Relaxed surfaces of AuSn (P63/mmc)

Miller indices refer to the conventional cell with roughly a = 4.3 Å, c = 5.5 Å. A slab's termination, or an adsorbate's site, needn't be the most stable one. Unless it was free, the lattice is the bulk crystal's, which may come from another functional.

A (10-10) slab (4 Au and 4 Sn atoms), relaxed in RPBE:
8
Lattice="4.4615 0 0 0 5.7203 0 0 0 20.7196" pbc="T T F"
Sn 0 4.29 7.38
Au 2.231 0.003 8.461
Au 2.231 2.857 8.461
Sn 0 1.43 9.59
Sn 2.231 4.29 11.13
Au 0 2.864 12.259
Au 0 5.717 12.259
Sn 2.231 1.43 13.34

A (10-10) slab with O2H added as an adsorbate (8 Au, 1 H, 2 O and 8 Sn atoms), relaxed in RPBE with the first 8 atoms held:
19
Lattice="4.4615 5.7203 0 -4.4615 5.7203 0 0 0 20.7196" pbc="T T F"
Sn 0 4.29 6.13
Sn 0 10.011 6.13
Au -2.231 5.724 7.211
Au 2.231 5.724 7.211
Au -2.231 8.577 7.211
Au 2.231 8.577 7.211
Sn 0 1.43 8.34
Sn 0 7.15 8.34
Sn -2.222 4.264 9.867
Sn 2.245 4.324 9.868
Au -0.016 2.862 11.022
Au 0.038 5.716 11.018
Au 4.449 5.721 11.041
Au 0.036 8.587 11.022
Sn -2.211 7.15 12.044
Sn 2.233 7.154 12.169
O -2.352 7.14 14.126
O -0.991 7.121 14.709
H -1.02 7.958 15.212
